Relaxed structures from a DFT study of interstitial Na at the intrinsic stacking fault on (111) in ZnTe (F-43m)

They can include metastable forms and reference structures, such as a clean host or a free molecule. Learned potentials proposed many of the starting structures, and made any amorphous part.

A guest at one site (NaTe96Zn96, charge +1), relaxed in r2SCAN:
193
Lattice="12.9704 -7.4884 0 0 14.9769 0 0 0 28.2747" pbc="T T T"
Te 6.484 -3.744 2.618
Te 10.808 -3.745 2.618
Te 0.001 0.001 2.612
Te 4.322 -0.001 2.615
Te 8.643 0.001 2.612
Te 2.16 3.744 2.616
Te 6.484 3.744 2.616
Te 10.807 3.743 2.618
Te -0.001 7.488 2.618
Te 4.322 7.485 2.612
Te 8.645 7.488 2.618
Te 2.16 11.232 2.618
Zn 8.646 -4.993 3.492
Zn 2.16 -1.247 3.488
Zn 6.484 -1.247 3.488
Zn 10.804 -1.247 3.482
Zn 0 2.495 3.488
Zn 4.322 2.496 3.481
Zn 8.645 2.495 3.488
Zn 2.162 6.24 3.488
Zn 6.483 6.24 3.488
Zn 10.811 6.242 3.482
Zn -0.001 9.984 3.492
Zn 4.322 9.98 3.482
Te 8.645 -4.993 6.147
Te 2.159 -1.247 6.146
Te 6.485 -1.247 6.146
Te 10.796 -1.242 6.136
Te -0.001 2.494 6.146
Te 4.322 2.496 6.141
Te 8.644 2.494 6.146
Te 12.969 2.496 6.147
Te 2.162 6.24 6.146
Te 6.482 6.24 6.146
Te 10.818 6.246 6.136
Te 4.322 9.972 6.136
Zn 10.805 -6.239 7.021
Zn 8.645 -2.499 7.021
Zn 12.96 -2.491 6.983
Zn 10.809 1.25 7.021
Zn 2.165 1.25 7.009
Zn 6.479 1.25 7.009
Zn 4.322 4.987 7.009
Zn 8.655 4.997 6.983
Zn 2.158 8.737 7.021
Zn 6.486 8.737 7.021
Zn -0.001 12.478 7.021
Zn 4.322 12.47 6.983
Te 12.895 -2.453 9.642
Te 8.72 5.035 9.642
Te 4.322 12.395 9.642
Te 10.819 -6.23 9.676
Te 8.631 -2.491 9.676
Te 2.161 1.249 9.684
Te 6.484 1.248 9.684
Te 10.796 1.258 9.676
Te 4.322 4.992 9.684
Te 2.157 8.722 9.676
Te 6.487 8.722 9.676
Te 0.013 12.486 9.676
Zn 4.322 -0.156 10.519
Zn 2.026 3.822 10.519
Zn 6.619 3.822 10.518
Zn 10.776 -3.746 10.576
Zn 8.655 -0.005 10.584
Zn 12.955 0.028 10.575
Zn 10.839 3.743 10.575
Zn 4.322 7.5 10.584
Zn 8.66 7.517 10.575
Zn 12.96 7.483 10.584
Zn 2.143 11.207 10.576
Zn 6.501 11.207 10.575
Na 4.322 2.496 11.702
Te 10.792 -3.745 13.228
Te 4.323 -0.069 13.245
Te 8.652 -0.003 13.233
Te 12.962 0.014 13.228
Te 10.824 3.744 13.228
Te 2.101 3.779 13.245
Te 6.545 3.779 13.245
Te 4.323 7.496 13.233
Te 8.653 7.503 13.228
Te 12.964 7.485 13.233
Te 2.152 11.22 13.228
Te 6.493 11.22 13.228
Zn 10.811 -6.233 14.142
Zn 8.639 -2.496 14.142
Zn 2.141 1.237 14.141
Zn 6.504 1.237 14.141
Zn 10.804 1.255 14.142
Zn 4.323 5.016 14.141
Zn 2.157 8.731 14.142
Zn 6.489 8.731 14.142
Zn 0.007 12.481 14.142
Zn 12.885 -2.447 14.166
Zn 8.731 5.042 14.166
Zn 4.323 12.383 14.166
Te 10.81 -6.237 16.785
Te 8.644 -2.496 16.785
Te 12.964 -2.492 16.795
Te 2.163 1.249 16.778
Te 6.485 1.249 16.778
Te 10.807 1.251 16.785
Te 4.324 4.992 16.778
Te 8.654 4.996 16.795
Te 2.161 8.734 16.785
Te 6.487 8.734 16.785
Te 0.003 12.481 16.785
Te 4.324 12.473 16.795
Zn 12.969 -7.489 17.676
Zn 10.802 -3.745 17.682
Zn 4.324 0 17.671
Zn 8.649 -0.001 17.676
Zn 12.968 0.007 17.682
Zn 2.162 3.745 17.671
Zn 6.486 3.745 17.671
Zn 10.816 3.744 17.682
Zn 4.324 7.491 17.676
Zn 8.65 7.496 17.682
Zn 2.158 11.227 17.682
Zn 6.49 11.227 17.682
Te 6.486 -3.746 20.317
Te 10.808 -3.744 20.317
Te 0.002 0.001 20.312
Te 4.324 -0.001 20.308
Te 8.646 0.001 20.312
Te 2.162 3.745 20.308
Te 6.486 3.745 20.308
Te 10.811 3.745 20.317
Te -0.001 7.49 20.317
Te 4.324 7.486 20.312
Te 8.649 7.49 20.317
Te 2.162 11.231 20.317
Zn 8.648 -4.992 21.202
Zn 2.163 -1.248 21.196
Zn 6.485 -1.249 21.196
Zn 10.807 -1.247 21.198
Zn 0 2.497 21.196
Zn 4.324 2.496 21.191
Zn 8.648 2.497 21.196
Zn 2.162 6.24 21.196
Zn 6.486 6.24 21.196
Zn 10.811 6.242 21.198
Zn 0.001 9.985 21.202
Zn 4.324 9.982 21.198
Te 8.647 -4.993 23.842
Te 2.163 -1.248 23.838
Te 6.485 -1.248 23.838
Te 10.808 -1.248 23.84
Te 0.001 2.496 23.838
Te 4.324 2.496 23.833
Te 8.647 2.496 23.838
Te 2.162 6.239 23.838
Te 6.486 6.239 23.838
Te 10.81 6.241 23.84
Te 0 9.984 23.842
Te 4.324 9.983 23.84
Zn 10.81 -6.24 24.719
Zn 4.324 -2.497 24.718
Zn 8.646 -2.496 24.719
Zn 2.163 1.248 24.716
Zn 6.485 1.248 24.716
Zn 10.808 1.248 24.719
Zn 0 4.992 24.718
Zn 4.324 4.991 24.716
Zn 8.648 4.992 24.718
Zn 2.162 8.735 24.719
Zn 6.486 8.735 24.719
Zn 0.001 12.481 24.719
Te 10.808 -6.241 27.366
Te 8.646 -2.497 27.366
Te 2.163 1.248 27.362
Te 6.484 1.248 27.362
Te 10.808 1.248 27.366
Te -0.001 4.992 27.365
Te 4.323 4.99 27.362
Te 8.647 4.992 27.365
Te 2.161 8.736 27.366
Te 6.485 8.736 27.366
Te 0 12.48 27.366
Te 4.323 12.479 27.365
Zn 6.485 -3.745 28.242
Zn 10.808 -3.745 28.242
Zn 0.001 0 28.237
Zn 4.323 -0.001 28.238
Zn 8.645 0 28.237
Zn 2.161 3.744 28.238
Zn 6.485 3.744 28.238
Zn 10.808 3.743 28.242
Zn 0 7.488 28.242
Zn 4.323 7.486 28.237
Zn 8.646 7.488 28.242
Zn 2.161 11.232 28.242

A guest at one site (NaTe96Zn96, charge +1), relaxed in r2SCAN:
193
Lattice="12.9704 -7.4884 0 0 14.9769 0 0 0 28.2747" pbc="T T T"
Zn 6.493 -3.743 0
Zn 10.801 3.746 0
Zn 2.162 3.759 0
Te 6.487 -3.74 2.64
Te 10.809 -3.739 2.634
Te 0 0.006 2.637
Te 4.324 0.006 2.637
Te 8.646 0.005 2.634
Te 6.484 3.75 2.634
Te 10.806 3.749 2.64
Te 2.162 3.753 2.64
Te 0 7.495 2.634
Te 4.324 7.495 2.634
Te 8.647 7.493 2.634
Te 2.162 11.238 2.637
Zn 8.65 -4.988 3.515
Zn 2.162 -1.242 3.515
Zn 6.486 -1.242 3.514
Zn 10.809 -1.242 3.513
Zn 0 2.502 3.515
Zn 4.324 2.502 3.515
Zn 8.644 2.5 3.515
Zn 2.162 6.25 3.515
Zn 6.485 6.246 3.513
Zn 10.808 6.246 3.514
Zn 0 9.99 3.515
Zn 4.324 9.99 3.515
Te 8.648 -4.987 6.16
Te 2.162 -1.242 6.162
Te 6.485 -1.242 6.16
Te 10.809 -1.242 6.159
Te 0 2.502 6.16
Te 4.323 2.502 6.16
Te 8.645 2.501 6.16
Te 2.162 6.248 6.16
Te 6.485 6.246 6.159
Te 10.809 6.246 6.16
Te 0 9.991 6.16
Te 4.323 9.991 6.16
Zn 10.809 -6.235 7.036
Zn 4.324 -2.49 7.036
Zn 8.647 -2.491 7.032
Zn 2.162 1.254 7.036
Zn 6.484 1.254 7.036
Zn 10.808 1.254 7.032
Zn 0.001 4.998 7.032
Zn 4.323 4.998 7.032
Zn 8.647 4.998 7.032
Zn 2.162 8.744 7.036
Zn 6.486 8.743 7.032
Zn 0 12.487 7.036
Te 10.808 -6.234 9.686
Te 4.324 -2.49 9.687
Te 8.645 -2.49 9.681
Te 2.162 1.255 9.687
Te 6.486 1.255 9.686
Te 10.809 1.256 9.681
Te 0.001 4.997 9.681
Te 4.322 4.997 9.681
Te 8.648 4.998 9.681
Te 2.162 8.742 9.686
Te 6.485 8.744 9.681
Te 0 12.487 9.687
Zn 6.486 -3.738 10.562
Zn 10.808 -3.735 10.556
Zn -0.001 0.007 10.56
Zn 4.324 0.007 10.56
Zn 8.65 0.005 10.556
Zn 12.968 0.004 10.556
Zn 2.162 3.751 10.562
Zn 6.486 3.754 10.556
Zn 10.808 3.75 10.562
Zn 4.326 7.493 10.556
Zn 8.644 7.494 10.556
Zn 2.162 11.238 10.56
Te 12.967 -7.48 13.229
Te 6.487 -3.74 13.228
Te 10.806 -3.73 13.219
Te 4.327 0.008 13.229
Te 8.655 0.004 13.219
Te 12.964 0 13.219
Te 10.806 3.749 13.228
Te 2.162 3.753 13.228
Te 6.487 3.758 13.219
Te 4.329 7.489 13.219
Te 8.639 7.492 13.219
Te 2.162 11.235 13.229
Zn 10.796 -6.227 14.075
Zn 4.325 -2.491 14.09
Zn 8.646 -2.487 14.113
Zn 12.968 -2.492 14.113
Zn 2.161 1.256 14.09
Zn 6.497 1.261 14.075
Zn 10.811 1.253 14.113
Zn 4.325 4.996 14.113
Zn 8.647 5.001 14.113
Zn 12.968 4.997 14.09
Zn 2.161 8.728 14.075
Zn 6.482 8.742 14.113
Te 10.724 -6.185 16.744
Te 6.569 1.304 16.744
Te 2.162 8.646 16.744
Te 4.339 -2.498 16.769
Te 8.64 -2.479 16.775
Te 12.965 -2.5 16.775
Te 2.162 1.273 16.769
Te 10.821 1.256 16.775
Te 4.329 4.988 16.775
Te 8.654 5.009 16.775
Te 12.955 4.99 16.769
Te 6.473 8.745 16.775
Zn 12.82 -7.394 17.614
Zn 4.474 0.094 17.614
Zn 2.162 11.066 17.614
Zn 6.507 -3.75 17.685
Zn 10.798 -3.704 17.684
Zn 8.681 0 17.684
Zn 12.947 -0.019 17.684
Zn 10.787 3.739 17.685
Zn 2.162 3.776 17.685
Zn 6.496 3.784 17.684
Zn 4.347 7.47 17.684
Zn 8.613 7.488 17.684
Na 2.162 -1.241 18.553
Te 12.951 -7.471 20.333
Te 6.492 -3.742 20.322
Te 10.806 -3.735 20.322
Te 4.342 0.017 20.333
Te 8.651 0.007 20.322
Te 10.802 3.746 20.322
Te 2.162 3.759 20.322
Te 6.488 3.753 20.322
Te -0.001 7.491 20.322
Te 4.324 7.491 20.322
Te 8.643 7.496 20.322
Te 2.162 11.218 20.333
Zn 8.653 -4.99 21.219
Zn 6.511 -1.258 21.22
Zn 10.809 -1.242 21.219
Zn 0.001 2.533 21.221
Zn 4.322 2.533 21.221
Zn 8.641 2.499 21.219
Zn 12.944 2.489 21.22
Zn 6.485 6.247 21.219
Zn 10.783 6.23 21.22
Zn 2.162 6.254 21.219
Zn 4.35 9.977 21.22
Zn 2.162 -1.241 21.387
Te 8.647 -4.987 23.855
Te 12.967 -4.984 23.856
Te 6.489 -1.241 23.856
Te 10.809 -1.242 23.856
Te 4.326 2.505 23.856
Te 8.647 2.502 23.855
Te 2.162 6.246 23.856
Te 6.485 6.246 23.856
Te 10.805 6.247 23.856
Te -0.001 9.987 23.856
Te 4.324 9.987 23.856
Te 2.162 -1.242 23.955
Zn 10.806 -6.233 24.746
Zn 8.651 -2.492 24.745
Zn 6.488 1.256 24.746
Zn 10.805 1.251 24.745
Zn 0 5.003 24.745
Zn 4.324 5.003 24.745
Zn 8.643 4.996 24.745
Zn 2.162 8.739 24.746
Zn 6.489 8.74 24.745
Zn 4.355 -2.509 24.766
Zn 2.162 1.291 24.766
Zn 12.938 4.98 24.766
Te 10.808 -6.235 27.383
Te 4.329 -2.494 27.398
Te 8.648 -2.491 27.383
Te 2.162 1.26 27.398
Te 6.485 1.254 27.383
Te 10.808 1.254 27.384
Te 0 4.999 27.384
Te 4.323 4.999 27.384
Te 8.646 4.997 27.383
Te 12.965 4.995 27.398
Te 2.162 8.742 27.384
Te 6.486 8.742 27.384
Zn 12.967 -7.481 28.271
Zn 10.81 -3.738 28.267
Zn 4.326 0.008 28.271
Zn 8.647 0.004 28.267
Zn 6.484 3.751 28.267
Zn -0.001 7.495 28.267
Zn 4.325 7.495 28.267
Zn 8.647 7.493 28.267
Zn 2.162 11.235 28.271
